Relaxed point defects in Na4MgC6N6S6 (P-31c)

Each is one defect in a periodic cell, named by the atoms that it adds and removes. Nearby atoms may have rearranged, and its site needn't be the most stable one. Unless it was free, the lattice is the bulk crystal's, which may come from another functional.

Mg in place of one Na atom (C24Mg5N24Na15S24, charge +1), loosely relaxed in r2SCAN:
92
Lattice="8.6081 0 0 4.304 7.4548 0 0 0 27.6727" pbc="T T T"
Na 4.308 2.465 0.337
S 8.74 2.61 1.541
S 6.469 6.024 1.545
S 10.575 6.259 1.572
C 7.17 2.519 1.94
C 11.427 4.93 1.934
C 7.214 7.408 1.939
N 3.457 0.953 2.243
N 6.033 2.465 2.248
N 3.433 3.964 2.217
Na 8.585 4.961 3.267
Mg 4.298 2.472 3.446
N 5.074 0.965 4.845
N 2.589 2.57 4.802
N 5.203 3.911 4.819
C 10.09 2.665 5.181
C 5.851 4.816 5.192
C 9.841 7.4 5.199
S 8.544 2.806 5.681
S 10.48 5.973 5.658
S 6.772 6.073 5.68
Na 4.285 2.482 6.611
Na 8.593 0.006 7.01
Mg 8.609 4.95 7.317
S 6.253 1.251 8.514
S 2.249 1.417 8.526
S 4.401 4.816 8.509
C 3.07 0.038 8.623
C 7.055 2.635 8.643
C 2.801 4.784 8.634
N 7.632 3.668 8.715
N 10.226 4.752 8.704
N 7.984 6.477 8.678
Mg 8.609 4.974 10.281
Na 4.317 2.488 10.63
N 6.872 5 11.443
N 9.478 6.487 11.436
N 9.469 3.472 11.46
C 5.701 0.007 11.842
C 1.462 2.533 11.849
C 5.765 4.943 11.847
S 2.297 1.245 12.357
S 6.417 1.36 12.373
S 4.236 4.846 12.379
Na 8.596 4.978 13.433
Na 12.891 7.444 14.128
Na 4.315 2.471 14.249
S 8.727 2.681 15.262
S 6.546 6.002 15.278
S 10.513 6.218 15.296
C 7.155 2.577 15.673
C 11.39 4.898 15.663
C 7.272 7.403 15.673
N 3.405 3.94 15.948
N 3.502 0.953 15.976
N 6.021 2.517 15.985
Mg 4.3 2.48 17.303
Na 8.596 4.961 17.39
N 2.571 2.529 18.54
N 5.171 3.969 18.548
N 5.127 0.976 18.572
C 10.042 2.559 18.851
C 5.784 4.926 18.859
C 9.967 7.422 18.864
S 10.699 6.021 19.235
S 8.469 2.615 19.253
S 6.65 6.241 19.26
Na 4.297 2.499 20.386
Na 0.003 0.005 20.778
Na 8.619 4.961 21.135
S 6.261 1.22 22.237
S 4.442 4.838 22.244
S 2.221 1.434 22.259
C 2.951 0.033 22.638
C 7.127 2.534 22.643
C 2.87 4.893 22.651
N 7.79 6.48 22.932
N 7.74 3.49 22.956
N 10.342 4.923 22.965
Na 4.313 2.493 24.14
Mg 8.614 4.974 24.217
N 6.891 4.948 25.523
N 9.422 6.495 25.531
N 9.5 3.505 25.552
C 5.661 0.047 25.814
C 1.51 2.538 25.82
C 5.751 4.893 25.814
S 2.382 1.211 26.165
S 6.397 1.449 26.182
S 4.173 4.795 26.195
Na 8.612 4.982 27.289
Na 0.022 0.011 27.445

C in place of one N atom (C25Mg4N23Na16S24, charge -1), loosely relaxed in r2SCAN:
92
Lattice="8.6081 0 0 4.304 7.4548 0 0 0 27.6727" pbc="T T T"
Na 12.891 7.443 0.172
Na 4.314 2.49 0.33
S 8.749 2.637 1.443
S 6.503 5.993 1.476
S 10.544 6.248 1.451
C 7.166 2.557 1.797
C 11.404 4.915 1.796
C 7.247 7.403 1.788
N 3.487 0.964 2.028
N 6.02 2.519 2.066
N 3.41 3.944 2.06
Mg 4.301 2.464 3.416
Na 8.498 4.902 3.646
N 5.116 0.91 4.574
N 2.581 2.486 4.633
N 5.173 3.944 4.655
C 10.051 2.507 4.945
C 9.906 7.34 4.902
C 5.762 4.902 5.011
S 10.577 5.928 5.318
S 8.488 2.534 5.366
S 6.602 6.212 5.461
Na 4.324 2.439 6.544
Na 8.681 0.247 7.323
Na 8.525 4.89 7.397
S 6.184 1.112 8.101
S 4.383 4.945 8.285
S 2.332 1.526 8.537
C 7.1 2.41 8.636
C 11.444 4.967 8.802
C 2.984 0.084 8.903
C 7.665 3.377 9.179
N 10.333 4.977 9.186
N 7.757 6.499 9.201
Na 5.209 2.912 10.129
Mg 8.575 4.904 10.399
N 9.384 6.472 11.742
N 9.528 3.515 11.834
N 6.86 4.934 11.826
C 5.624 0.022 12.022
C 1.515 2.53 12.089
C 5.714 4.931 12.107
S 2.341 1.173 12.419
S 6.383 1.413 12.399
S 4.123 4.866 12.423
Na 8.616 4.985 13.494
Na 8.599 0.055 13.641
Na 4.267 2.459 14.13
S 8.721 2.624 15.38
S 6.487 6.013 15.401
S 10.544 6.253 15.404
C 7.147 2.546 15.76
C 11.393 4.919 15.758
C 7.231 7.402 15.779
N 3.396 3.948 16.033
N 3.474 0.951 16.069
N 6.005 2.501 16.051
Na 8.589 4.958 17.214
Mg 4.289 2.481 17.291
N 5.114 0.978 18.641
N 2.573 2.545 18.618
N 5.174 3.96 18.613
C 10.038 2.57 18.904
C 5.789 4.922 18.904
C 9.957 7.42 18.912
S 8.46 2.62 19.286
S 10.691 6.016 19.269
S 6.657 6.24 19.291
Na 4.286 2.495 20.39
Na 12.904 7.444 20.706
Na 8.628 4.963 21.099
S 6.258 1.219 22.239
S 4.445 4.838 22.24
S 2.218 1.437 22.253
C 2.955 0.037 22.612
C 7.123 2.537 22.623
C 2.869 4.89 22.627
N 7.738 3.499 22.914
N 10.336 4.918 22.92
N 7.797 6.48 22.888
Na 4.317 2.492 24.24
Mg 8.614 4.978 24.21
N 9.499 3.511 25.497
N 6.892 4.955 25.471
N 9.422 6.501 25.472
C 5.669 0.047 25.762
C 1.502 2.54 25.769
C 5.751 4.91 25.763
S 2.353 1.208 26.123
S 6.42 1.434 26.14
S 4.177 4.832 26.144
Na 8.604 4.985 27.336

C in place of one S atom (C25Mg4N24Na16S23, charge -2), loosely relaxed in r2SCAN:
92
Lattice="8.6081 0 0 4.304 7.4548 0 0 0 27.6727" pbc="T T T"
Na 4.205 2.487 0.347
Na 8.566 0.025 0.377
S 6.459 6.007 1.423
S 10.477 6.322 1.39
S 8.687 2.671 1.465
C 7.084 2.599 1.742
C 11.318 4.969 1.715
C 7.197 7.415 1.768
N 3.423 0.979 2.03
N 5.929 2.565 1.963
N 3.297 3.979 1.971
Mg 4.165 2.533 3.459
Na 8.71 4.476 4.014
N 5.291 1.054 4.522
N 5.279 4.044 4.49
C 5.852 0.062 4.83
N 2.692 2.57 4.775
C 5.849 4.994 4.893
S 10.908 6.141 5.239
C 10.164 2.717 5.278
S 6.672 6.296 5.405
C 8.989 2.891 5.819
Na 8.656 0.547 6.225
Na 4.377 2.515 6.378
Na 8.572 4.651 7.342
S 2.23 1.252 8.286
S 6.222 1.172 8.462
S 4.395 4.761 8.469
C 7.245 7.357 8.819
C 2.844 4.809 8.928
C 7.079 2.438 8.991
N 7.749 6.357 9.2
N 10.331 4.842 9.295
N 7.688 3.356 9.411
Na 4.149 2.369 10.041
Mg 8.59 4.924 10.462
N 9.399 6.479 11.806
N 9.514 3.498 11.902
N 6.887 4.93 11.865
C 5.658 0.025 12.069
C 1.524 2.515 12.097
C 5.734 4.878 12.1
S 2.392 1.163 12.344
S 6.419 1.417 12.417
S 4.145 4.79 12.422
Na 8.606 4.997 13.554
Na 4.324 7.438 13.649
Na 4.321 2.446 14.172
S 8.731 2.624 15.384
S 6.466 6.016 15.392
S 10.561 6.244 15.421
C 7.154 2.527 15.756
C 11.404 4.899 15.755
C 7.23 7.4 15.76
N 3.405 3.921 16.01
N 3.486 0.942 16.05
N 6.012 2.476 16.051
Mg 4.292 2.466 17.312
Na 8.578 4.956 17.283
N 2.571 2.539 18.61
N 5.165 3.947 18.598
N 5.096 0.971 18.664
C 10.033 2.56 18.893
C 5.78 4.91 18.899
C 9.948 7.412 18.921
S 10.698 6.005 19.239
S 8.451 2.6 19.266
S 6.656 6.227 19.276
Na 4.279 2.517 20.418
Na 0.011 0.009 20.752
Na 8.633 4.95 21.081
S 6.256 1.237 22.207
S 2.218 1.464 22.241
S 4.455 4.865 22.223
C 2.961 0.056 22.563
C 7.128 2.553 22.58
C 2.876 4.907 22.601
N 7.807 6.495 22.815
N 7.748 3.516 22.867
N 10.339 4.926 22.881
Mg 8.609 4.995 24.197
Na 4.322 2.499 24.299
N 6.875 4.98 25.413
N 9.414 6.523 25.416
N 9.483 3.53 25.465
C 5.655 0.07 25.717
C 1.482 2.555 25.735
C 5.736 4.924 25.713
S 2.324 1.217 26.083
S 6.395 1.457 26.107
S 4.166 4.834 26.102
Na 8.553 5.005 27.381
